Relaxed structures from a DFT study of the Pt adatom on Si-terminated I4/mmm Pt2Si(110)

They can include metastable forms and reference structures, such as a clean host or a free molecule. Learned potentials proposed many of the starting structures, and made any amorphous part.

A slab (Pt145Si96), relaxed in r2SCAN with the first 96 atoms held:
241
Lattice="20.675 4.0721 0 5.4303 20.3605 0 0 0 23" pbc="T T F"
Si 2.175 2.036 6.5
Si 6.256 2.036 6.5
Si 10.338 2.036 6.5
Si 2.445 6.108 6.5
Si 6.526 6.108 6.5
Si 10.607 6.108 6.5
Si 14.688 6.108 6.5
Si 18.77 6.108 6.5
Si 2.715 10.18 6.5
Si 6.796 10.18 6.5
Si 10.877 10.18 6.5
Si 14.958 10.18 6.5
Si 19.039 10.18 6.5
Si 7.066 14.252 6.5
Si 11.147 14.252 6.5
Si 15.228 14.252 6.5
Si 19.309 14.252 6.5
Si 7.336 18.324 6.5
Si 11.417 18.325 6.5
Si 15.498 18.324 6.5
Si 19.579 18.325 6.5
Si 23.66 18.325 6.5
Si 19.849 22.397 6.5
Si 23.93 22.397 6.5
Pt 4.216 2.036 7.894
Pt 8.297 2.036 7.894
Pt 2.31 4.072 7.894
Pt 6.391 4.072 7.894
Pt 10.472 4.072 7.894
Pt 14.554 4.072 7.894
Pt 18.634 4.072 7.894
Pt 4.486 6.108 7.894
Pt 8.567 6.108 7.894
Pt 12.648 6.108 7.894
Pt 16.729 6.108 7.894
Pt 20.81 6.108 7.894
Pt 2.58 8.144 7.894
Pt 6.661 8.144 7.894
Pt 10.742 8.144 7.894
Pt 14.823 8.144 7.894
Pt 18.904 8.144 7.894
Pt 4.756 10.18 7.894
Pt 8.837 10.18 7.894
Pt 12.918 10.18 7.894
Pt 16.999 10.18 7.894
Pt 21.08 10.18 7.894
Pt 6.931 12.216 7.894
Pt 11.012 12.216 7.894
Pt 15.093 12.216 7.894
Pt 19.174 12.216 7.894
Pt 5.026 14.252 7.894
Pt 9.107 14.252 7.894
Pt 13.188 14.252 7.894
Pt 17.269 14.252 7.894
Pt 21.35 14.252 7.894
Pt 7.201 16.288 7.894
Pt 11.282 16.288 7.894
Pt 15.363 16.288 7.894
Pt 19.444 16.288 7.894
Pt 23.525 16.288 7.894
Pt 5.295 18.324 7.894
Pt 9.376 18.324 7.894
Pt 13.457 18.325 7.894
Pt 17.538 18.325 7.894
Pt 21.619 18.325 7.894
Pt 7.471 20.36 7.894
Pt 11.552 20.36 7.894
Pt 15.633 20.36 7.894
Pt 19.714 20.36 7.894
Pt 23.795 20.36 7.894
Pt 17.808 22.397 7.894
Pt 21.889 22.397 7.894
Si 0 0 9.289
Si 4.351 4.072 9.289
Si 8.432 4.072 9.289
Si 12.513 4.072 9.289
Si 16.594 4.072 9.289
Si 4.621 8.144 9.289
Si 8.702 8.144 9.289
Si 12.783 8.144 9.289
Si 16.864 8.144 9.289
Si 20.945 8.144 9.289
Si 4.891 12.216 9.289
Si 8.972 12.216 9.289
Si 13.053 12.216 9.289
Si 17.134 12.216 9.289
Si 21.215 12.216 9.289
Si 5.16 16.288 9.289
Si 9.242 16.288 9.289
Si 13.322 16.288 9.289
Si 17.404 16.288 9.289
Si 21.485 16.288 9.289
Si 9.511 20.36 9.289
Si 13.592 20.36 9.289
Si 17.673 20.36 9.289
Si 21.754 20.36 9.289
Pt 4.247 2.048 10.739
Pt 8.312 2.044 10.743
Pt 18.624 4.043 10.742
Pt 2.321 4.102 10.742
Pt 6.407 4.087 10.739
Pt 10.473 4.072 10.743
Pt 14.538 4.057 10.739
Pt 4.523 6.127 10.728
Pt 8.572 6.109 10.738
Pt 12.633 6.1 10.743
Pt 16.699 6.097 10.739
Pt 10.729 8.125 10.744
Pt 14.81 8.131 10.743
Pt 2.595 8.176 10.727
Pt 6.669 8.152 10.738
Pt 4.761 10.187 10.738
Pt 8.821 10.173 10.741
Pt 12.892 10.167 10.737
Pt 16.996 10.167 10.732
Pt 6.926 12.214 10.742
Pt 10.998 12.198 10.739
Pt 15.094 12.22 10.727
Pt 9.093 14.248 10.743
Pt 5.02 14.251 10.739
Pt 13.188 14.252 10.738
Pt 17.282 14.256 10.743
Pt 21.355 14.254 10.739
Pt 11.281 16.285 10.727
Pt 15.377 16.306 10.739
Pt 19.45 16.291 10.742
Pt 23.525 16.288 10.733
Pt 9.379 18.338 10.732
Pt 13.483 18.337 10.737
Pt 17.554 18.331 10.741
Pt 21.614 18.318 10.738
Pt 23.78 20.329 10.727
Pt 11.566 20.374 10.743
Pt 15.646 20.38 10.744
Pt 19.706 20.353 10.738
Pt 17.804 22.396 10.738
Pt 21.852 22.378 10.728
Pt 20.81 6.108 10.804
Pt 18.907 8.142 10.81
Pt 21.076 10.176 10.752
Pt 19.172 12.203 10.764
Pt 7.203 16.302 10.764
Pt 5.3 18.328 10.752
Pt 7.469 20.362 10.81
Si 2.22 2.082 12.086
Si 6.564 6.135 12.148
Si 18.725 6.062 12.086
Si 2.537 6.206 12.118
Si 2.729 10.212 12.146
Si 6.779 10.166 12.149
Si 19.596 18.339 12.148
Si 23.646 18.293 12.146
Si 23.839 22.299 12.118
Si 19.811 22.37 12.147
Si 6.309 2.07 12.171
Si 10.353 2.052 12.16
Si 10.592 6.092 12.16
Si 14.636 6.074 12.17
Si 10.835 10.13 12.155
Si 14.898 10.17 12.151
Si 19.049 10.17 12.211
Si 11.124 14.212 12.168
Si 7.03 14.251 12.163
Si 15.251 14.292 12.168
Si 19.345 14.254 12.163
Si 7.326 18.335 12.211
Si 11.476 18.334 12.151
Si 15.54 18.374 12.155
Pt 16.884 10.288 13.528
Pt 15.024 12.259 13.532
Pt 11.35 16.245 13.532
Pt 9.49 18.216 13.528
Pt 8.339 2.076 13.611
Pt 4.327 2.203 13.6
Pt 18.374 3.852 13.601
Pt 14.473 4.006 13.612
Pt 6.472 4.139 13.612
Pt 10.473 4.072 13.622
Pt 2.571 4.293 13.601
Pt 16.618 5.941 13.6
Pt 8.573 6.104 13.628
Pt 12.606 6.068 13.611
Pt 4.595 6.213 13.625
Pt 6.668 8.15 13.632
Pt 10.695 8.096 13.622
Pt 14.817 8.092 13.601
Pt 2.672 8.243 13.621
Pt 8.776 10.109 13.612
Pt 12.859 10.112 13.582
Pt 4.758 10.184 13.621
Pt 21.307 10.376 13.602
Pt 10.917 12.134 13.577
Pt 6.87 12.16 13.602
Pt 19.228 12.242 13.627
Pt 4.991 14.195 13.603
Pt 9.031 14.17 13.583
Pt 13.187 14.252 13.552
Pt 17.344 14.335 13.582
Pt 21.385 14.31 13.602
Pt 7.147 16.263 13.628
Pt 19.505 16.346 13.601
Pt 23.525 16.289 13.616
Pt 15.458 16.37 13.577
Pt 5.069 18.129 13.602
Pt 21.618 18.322 13.621
Pt 13.516 18.392 13.582
Pt 17.599 18.396 13.612
Pt 23.703 20.262 13.621
Pt 11.558 20.412 13.601
Pt 15.681 20.409 13.622
Pt 19.708 20.355 13.632
Pt 21.78 22.292 13.625
Pt 17.803 22.401 13.627
Pt 1.532 1.828 14.341
Pt 19.413 6.317 14.341
Pt 19.094 9.022 14.366
Pt 7.281 19.483 14.365
Si 20.484 4.201 14.543
Si 17.039 8.035 14.501
Si 21.136 8.016 14.543
Si 9.336 20.469 14.501
Si 12.991 12.206 14.739
Si 17.085 12.287 14.74
Si 9.29 16.217 14.741
Si 13.383 16.297 14.738
Si 12.774 8.101 14.84
Si 13.601 20.403 14.839
Si 8.466 4.08 14.927
Si 12.479 4.065 14.927
Si 8.689 8.113 14.928
Si 4.868 12.199 14.91
Si 8.906 12.155 14.854
Si 21.281 12.322 14.899
Si 5.094 16.183 14.9
Si 21.508 16.306 14.91
Si 17.47 16.35 14.854
Si 17.687 20.392 14.927
Si 16.43 3.945 14.993
Si 4.515 4.199 14.993
Si 4.662 8.198 14.961
Si 21.714 20.307 14.961

A slab (Pt145Si96), relaxed in r2SCAN with the first 96 atoms held:
241
Lattice="20.675 4.0721 0 5.4303 20.3605 0 0 0 23" pbc="T T F"
Si 2.175 2.036 6.5
Si 6.256 2.036 6.5
Si 10.338 2.036 6.5
Si 2.445 6.108 6.5
Si 6.526 6.108 6.5
Si 10.607 6.108 6.5
Si 14.688 6.108 6.5
Si 18.77 6.108 6.5
Si 2.715 10.18 6.5
Si 6.796 10.18 6.5
Si 10.877 10.18 6.5
Si 14.958 10.18 6.5
Si 19.039 10.18 6.5
Si 7.066 14.252 6.5
Si 11.147 14.252 6.5
Si 15.228 14.252 6.5
Si 19.309 14.252 6.5
Si 7.336 18.324 6.5
Si 11.417 18.325 6.5
Si 15.498 18.324 6.5
Si 19.579 18.325 6.5
Si 23.66 18.325 6.5
Si 19.849 22.397 6.5
Si 23.93 22.397 6.5
Pt 4.216 2.036 7.894
Pt 8.297 2.036 7.894
Pt 2.31 4.072 7.894
Pt 6.391 4.072 7.894
Pt 10.472 4.072 7.894
Pt 14.554 4.072 7.894
Pt 18.634 4.072 7.894
Pt 4.486 6.108 7.894
Pt 8.567 6.108 7.894
Pt 12.648 6.108 7.894
Pt 16.729 6.108 7.894
Pt 20.81 6.108 7.894
Pt 2.58 8.144 7.894
Pt 6.661 8.144 7.894
Pt 10.742 8.144 7.894
Pt 14.823 8.144 7.894
Pt 18.904 8.144 7.894
Pt 4.756 10.18 7.894
Pt 8.837 10.18 7.894
Pt 12.918 10.18 7.894
Pt 16.999 10.18 7.894
Pt 21.08 10.18 7.894
Pt 6.931 12.216 7.894
Pt 11.012 12.216 7.894
Pt 15.093 12.216 7.894
Pt 19.174 12.216 7.894
Pt 5.026 14.252 7.894
Pt 9.107 14.252 7.894
Pt 13.188 14.252 7.894
Pt 17.269 14.252 7.894
Pt 21.35 14.252 7.894
Pt 7.201 16.288 7.894
Pt 11.282 16.288 7.894
Pt 15.363 16.288 7.894
Pt 19.444 16.288 7.894
Pt 23.525 16.288 7.894
Pt 5.295 18.324 7.894
Pt 9.376 18.324 7.894
Pt 13.457 18.325 7.894
Pt 17.538 18.325 7.894
Pt 21.619 18.325 7.894
Pt 7.471 20.36 7.894
Pt 11.552 20.36 7.894
Pt 15.633 20.36 7.894
Pt 19.714 20.36 7.894
Pt 23.795 20.36 7.894
Pt 17.808 22.397 7.894
Pt 21.889 22.397 7.894
Si 0 0 9.289
Si 4.351 4.072 9.289
Si 8.432 4.072 9.289
Si 12.513 4.072 9.289
Si 16.594 4.072 9.289
Si 4.621 8.144 9.289
Si 8.702 8.144 9.289
Si 12.783 8.144 9.289
Si 16.864 8.144 9.289
Si 20.945 8.144 9.289
Si 4.891 12.216 9.289
Si 8.972 12.216 9.289
Si 13.053 12.216 9.289
Si 17.134 12.216 9.289
Si 21.215 12.216 9.289
Si 5.16 16.288 9.289
Si 9.242 16.288 9.289
Si 13.322 16.288 9.289
Si 17.404 16.288 9.289
Si 21.485 16.288 9.289
Si 9.511 20.36 9.289
Si 13.592 20.36 9.289
Si 17.673 20.36 9.289
Si 21.754 20.36 9.289
Pt 4.224 2.037 10.733
Pt 8.296 2.034 10.741
Pt 2.316 4.079 10.731
Pt 6.391 4.071 10.741
Pt 10.473 4.072 10.742
Pt 14.554 4.073 10.741
Pt 18.629 4.065 10.732
Pt 4.48 6.108 10.744
Pt 8.567 6.109 10.742
Pt 12.65 6.11 10.741
Pt 16.721 6.107 10.733
Pt 20.81 6.108 10.71
Pt 2.577 8.14 10.744
Pt 6.659 8.143 10.742
Pt 10.743 8.146 10.742
Pt 14.825 8.15 10.74
Pt 18.903 8.15 10.725
Pt 4.753 10.179 10.742
Pt 8.836 10.18 10.741
Pt 12.92 10.183 10.74
Pt 17.002 10.184 10.743
Pt 6.932 12.22 10.742
Pt 11.012 12.216 10.741
Pt 15.094 12.218 10.74
Pt 19.174 12.216 10.742
Pt 21.346 14.248 10.745
Pt 5.03 14.256 10.745
Pt 9.109 14.253 10.741
Pt 13.188 14.252 10.74
Pt 17.266 14.251 10.741
Pt 7.201 16.289 10.742
Pt 11.281 16.286 10.74
Pt 15.363 16.288 10.741
Pt 19.443 16.285 10.742
Pt 23.525 16.288 10.743
Pt 9.373 18.32 10.743
Pt 13.455 18.322 10.74
Pt 17.54 18.325 10.741
Pt 21.622 18.325 10.742
Pt 7.472 20.354 10.725
Pt 11.55 20.355 10.74
Pt 15.632 20.358 10.742
Pt 19.716 20.362 10.742
Pt 23.798 20.365 10.744
Pt 17.809 22.396 10.741
Pt 21.895 22.397 10.744
Pt 21.079 10.181 10.752
Pt 5.296 18.323 10.752
Si 2.188 2.032 12.122
Si 18.756 6.112 12.122
Si 6.252 2.025 12.158
Si 2.417 6.093 12.174
Si 6.521 6.103 12.158
Si 10.61 6.111 12.16
Si 14.693 6.119 12.158
Si 6.795 10.184 12.159
Si 10.882 10.185 12.156
Si 14.963 10.187 12.154
Si 19.047 10.176 12.159
Si 19.3 14.243 12.16
Si 23.38 14.244 12.164
Si 7.075 14.262 12.16
Si 11.15 14.253 12.154
Si 15.225 14.251 12.154
Si 7.328 18.328 12.159
Si 11.412 18.317 12.154
Si 15.493 18.32 12.156
Si 19.581 18.321 12.159
Si 23.671 18.333 12.163
Si 15.765 22.394 12.16
Si 19.855 22.403 12.158
Si 23.958 22.411 12.173
Pt 20.809 6.107 13.462
Pt 4.195 2.017 13.58
Pt 8.284 2.022 13.587
Pt 2.28 4.047 13.599
Pt 6.372 4.056 13.588
Pt 10.473 4.072 13.587
Pt 14.574 4.089 13.588
Pt 18.665 4.096 13.599
Pt 4.47 6.093 13.582
Pt 8.563 6.106 13.585
Pt 12.662 6.123 13.587
Pt 16.75 6.127 13.581
Pt 2.554 8.118 13.588
Pt 6.656 8.143 13.586
Pt 10.753 8.153 13.59
Pt 14.843 8.16 13.593
Pt 18.922 8.152 13.581
Pt 4.748 10.177 13.586
Pt 8.843 10.189 13.588
Pt 12.928 10.192 13.59
Pt 17 10.187 13.594
Pt 6.943 12.228 13.587
Pt 11.02 12.223 13.592
Pt 15.092 12.219 13.596
Pt 19.156 12.195 13.595
Pt 17.258 14.24 13.594
Pt 21.33 14.226 13.595
Pt 5.046 14.279 13.595
Pt 9.117 14.264 13.594
Pt 13.187 14.252 13.593
Pt 7.219 16.31 13.595
Pt 11.283 16.285 13.596
Pt 15.355 16.281 13.591
Pt 19.433 16.277 13.586
Pt 23.526 16.289 13.581
Pt 9.375 18.317 13.594
Pt 13.447 18.312 13.59
Pt 17.533 18.316 13.587
Pt 21.628 18.328 13.586
Pt 11.532 20.345 13.592
Pt 7.453 20.352 13.581
Pt 15.623 20.352 13.59
Pt 19.721 20.363 13.586
Pt 23.822 20.387 13.588
Pt 17.814 22.399 13.585
Pt 21.905 22.412 13.582
Pt 21.048 10.114 13.657
Pt 5.327 18.389 13.657
Si 4.318 4.057 14.816
Si 8.422 4.065 14.809
Si 12.523 4.08 14.81
Si 16.627 4.087 14.818
Si 4.606 8.134 14.811
Si 8.702 8.147 14.813
Si 12.797 8.156 14.827
Si 16.892 8.15 14.831
Si 4.894 12.225 14.805
Si 8.979 12.224 14.83
Si 13.055 12.221 14.843
Si 21.196 12.178 14.827
Si 5.179 16.326 14.828
Si 13.32 16.283 14.843
Si 17.396 16.281 14.829
Si 21.482 16.28 14.805
Si 13.579 20.349 14.825
Si 9.483 20.354 14.831
Si 17.674 20.359 14.813
Si 21.77 20.371 14.812
Si 17.124 12.214 14.855
Si 9.251 16.29 14.856
Si 20.677 4.154 14.956
Si 20.943 8.061 14.955
Pt 20.814 6.107 16.15

A slab (Pt145Si96), relaxed in r2SCAN with the first 96 atoms held:
241
Lattice="20.675 4.0721 0 5.4303 20.3605 0 0 0 23" pbc="T T F"
Si 2.175 2.036 6.5
Si 6.256 2.036 6.5
Si 10.338 2.036 6.5
Si 2.445 6.108 6.5
Si 6.526 6.108 6.5
Si 10.607 6.108 6.5
Si 14.688 6.108 6.5
Si 18.77 6.108 6.5
Si 2.715 10.18 6.5
Si 6.796 10.18 6.5
Si 10.877 10.18 6.5
Si 14.958 10.18 6.5
Si 19.039 10.18 6.5
Si 7.066 14.252 6.5
Si 11.147 14.252 6.5
Si 15.228 14.252 6.5
Si 19.309 14.252 6.5
Si 7.336 18.324 6.5
Si 11.417 18.325 6.5
Si 15.498 18.324 6.5
Si 19.579 18.325 6.5
Si 23.66 18.325 6.5
Si 19.849 22.397 6.5
Si 23.93 22.397 6.5
Pt 4.216 2.036 7.894
Pt 8.297 2.036 7.894
Pt 2.31 4.072 7.894
Pt 6.391 4.072 7.894
Pt 10.472 4.072 7.894
Pt 14.554 4.072 7.894
Pt 18.634 4.072 7.894
Pt 4.486 6.108 7.894
Pt 8.567 6.108 7.894
Pt 12.648 6.108 7.894
Pt 16.729 6.108 7.894
Pt 20.81 6.108 7.894
Pt 2.58 8.144 7.894
Pt 6.661 8.144 7.894
Pt 10.742 8.144 7.894
Pt 14.823 8.144 7.894
Pt 18.904 8.144 7.894
Pt 4.756 10.18 7.894
Pt 8.837 10.18 7.894
Pt 12.918 10.18 7.894
Pt 16.999 10.18 7.894
Pt 21.08 10.18 7.894
Pt 6.931 12.216 7.894
Pt 11.012 12.216 7.894
Pt 15.093 12.216 7.894
Pt 19.174 12.216 7.894
Pt 5.026 14.252 7.894
Pt 9.107 14.252 7.894
Pt 13.188 14.252 7.894
Pt 17.269 14.252 7.894
Pt 21.35 14.252 7.894
Pt 7.201 16.288 7.894
Pt 11.282 16.288 7.894
Pt 15.363 16.288 7.894
Pt 19.444 16.288 7.894
Pt 23.525 16.288 7.894
Pt 5.295 18.324 7.894
Pt 9.376 18.324 7.894
Pt 13.457 18.325 7.894
Pt 17.538 18.325 7.894
Pt 21.619 18.325 7.894
Pt 7.471 20.36 7.894
Pt 11.552 20.36 7.894
Pt 15.633 20.36 7.894
Pt 19.714 20.36 7.894
Pt 23.795 20.36 7.894
Pt 17.808 22.397 7.894
Pt 21.889 22.397 7.894
Si 0 0 9.289
Si 4.351 4.072 9.289
Si 8.432 4.072 9.289
Si 12.513 4.072 9.289
Si 16.594 4.072 9.289
Si 4.621 8.144 9.289
Si 8.702 8.144 9.289
Si 12.783 8.144 9.289
Si 16.864 8.144 9.289
Si 20.945 8.144 9.289
Si 4.891 12.216 9.289
Si 8.972 12.216 9.289
Si 13.053 12.216 9.289
Si 17.134 12.216 9.289
Si 21.215 12.216 9.289
Si 5.16 16.288 9.289
Si 9.242 16.288 9.289
Si 13.322 16.288 9.289
Si 17.404 16.288 9.289
Si 21.485 16.288 9.289
Si 9.511 20.36 9.289
Si 13.592 20.36 9.289
Si 17.673 20.36 9.289
Si 21.754 20.36 9.289
Pt 4.211 2.036 10.747
Pt 8.305 2.041 10.743
Pt 2.31 4.067 10.747
Pt 6.393 4.074 10.742
Pt 10.488 4.086 10.745
Pt 18.634 4.085 10.657
Pt 4.488 6.11 10.742
Pt 8.58 6.115 10.742
Pt 16.717 6.108 10.749
Pt 10.749 8.149 10.742
Pt 18.901 8.142 10.737
Pt 2.586 8.151 10.743
Pt 6.669 8.157 10.742
Pt 4.771 10.194 10.745
Pt 8.842 10.186 10.742
Pt 12.914 10.176 10.742
Pt 16.983 10.17 10.743
Pt 21.074 10.177 10.744
Pt 11.008 12.213 10.742
Pt 15.086 12.205 10.742
Pt 19.168 12.207 10.742
Pt 13.176 14.246 10.742
Pt 17.263 14.247 10.742
Pt 21.358 14.258 10.742
Pt 7.2 16.277 10.749
Pt 11.27 16.274 10.743
Pt 15.358 16.283 10.742
Pt 19.444 16.287 10.743
Pt 23.538 16.308 10.749
Pt 5.309 18.323 10.657
Pt 9.375 18.321 10.737
Pt 13.448 18.319 10.742
Pt 17.537 18.324 10.743
Pt 21.623 18.321 10.745
Pt 23.78 20.333 10.715
Pt 11.548 20.354 10.744
Pt 15.639 20.369 10.742
Pt 19.71 20.364 10.745
Pt 17.828 22.409 10.75
Pt 21.861 22.384 10.715
Pt 14.559 4.08 10.761
Pt 12.668 6.114 10.751
Pt 20.819 6.116 10.759
Pt 14.817 8.132 10.751
Pt 6.938 12.236 10.751
Pt 9.094 14.246 10.751
Pt 5.033 14.257 10.761
Pt 7.479 20.369 10.759
Si 23.909 22.377 12.025
Si 18.752 6.12 12.126
Si 7.347 18.306 12.126
Si 2.141 2.004 12.197
Si 6.252 2.028 12.166
Si 10.364 2.059 12.166
Si 2.437 6.104 12.166
Si 6.545 6.126 12.156
Si 10.64 6.126 12.158
Si 14.72 6.085 12.194
Si 2.74 10.205 12.166
Si 6.816 10.212 12.158
Si 10.881 10.183 12.155
Si 14.942 10.157 12.157
Si 19.012 10.155 12.162
Si 11.123 14.238 12.157
Si 15.207 14.232 12.155
Si 19.306 14.242 12.163
Si 7.045 14.286 12.193
Si 11.39 18.298 12.162
Si 15.487 18.322 12.163
Si 19.59 18.335 12.159
Si 23.698 18.355 12.189
Si 19.882 22.433 12.189
Pt 18.636 4.074 13.402
Pt 5.298 18.326 13.401
Pt 4.186 2.008 13.581
Pt 8.311 2.05 13.572
Pt 2.281 4.044 13.581
Pt 6.41 4.086 13.576
Pt 10.538 4.113 13.599
Pt 4.502 6.126 13.576
Pt 8.606 6.143 13.585
Pt 12.698 6.125 13.613
Pt 14.822 8.117 13.617
Pt 18.861 8.091 13.596
Pt 2.595 8.157 13.572
Pt 6.699 8.181 13.585
Pt 10.77 8.159 13.604
Pt 16.96 10.128 13.603
Pt 21.043 10.134 13.583
Pt 4.801 10.243 13.599
Pt 8.854 10.206 13.604
Pt 12.911 10.166 13.607
Pt 10.998 12.21 13.607
Pt 15.058 12.184 13.592
Pt 19.14 12.183 13.579
Pt 6.951 12.265 13.613
Pt 13.153 14.22 13.592
Pt 17.243 14.223 13.581
Pt 9.08 14.252 13.617
Pt 21.363 14.262 13.573
Pt 11.228 16.253 13.603
Pt 15.332 16.265 13.581
Pt 19.449 16.293 13.579
Pt 23.57 16.34 13.597
Pt 9.321 18.285 13.596
Pt 13.422 18.292 13.579
Pt 17.543 18.329 13.579
Pt 21.645 18.357 13.589
Pt 11.504 20.327 13.583
Pt 15.644 20.373 13.573
Pt 19.748 20.384 13.589
Pt 23.792 20.402 13.593
Pt 17.863 22.438 13.597
Pt 21.931 22.391 13.593
Pt 14.675 4.086 13.692
Pt 16.734 6.038 13.68
Pt 20.747 6.018 13.66
Pt 5.047 14.372 13.692
Pt 7.131 16.298 13.68
Pt 7.377 20.304 13.66
Si 4.347 4.068 14.771
Si 8.467 4.09 14.785
Si 12.592 4.092 14.844
Si 20.919 8.085 14.809
Si 4.641 8.178 14.786
Si 8.726 8.167 14.847
Si 17.105 12.185 14.816
Si 21.209 12.202 14.76
Si 4.915 12.294 14.845
Si 13.29 16.262 14.816
Si 17.392 16.277 14.783
Si 21.502 16.305 14.791
Si 9.451 20.339 14.81
Si 13.578 20.355 14.761
Si 17.691 20.377 14.791
Si 12.791 8.148 14.887
Si 16.851 8.093 14.87
Si 8.976 12.224 14.887
Si 13.034 12.199 14.862
Si 9.19 16.278 14.87
Si 21.765 20.37 14.89
Si 25.975 24.31 14.936
Si 16.842 3.924 15.027
Si 5.03 16.545 15.026
Pt 24.296 22.739 15.532
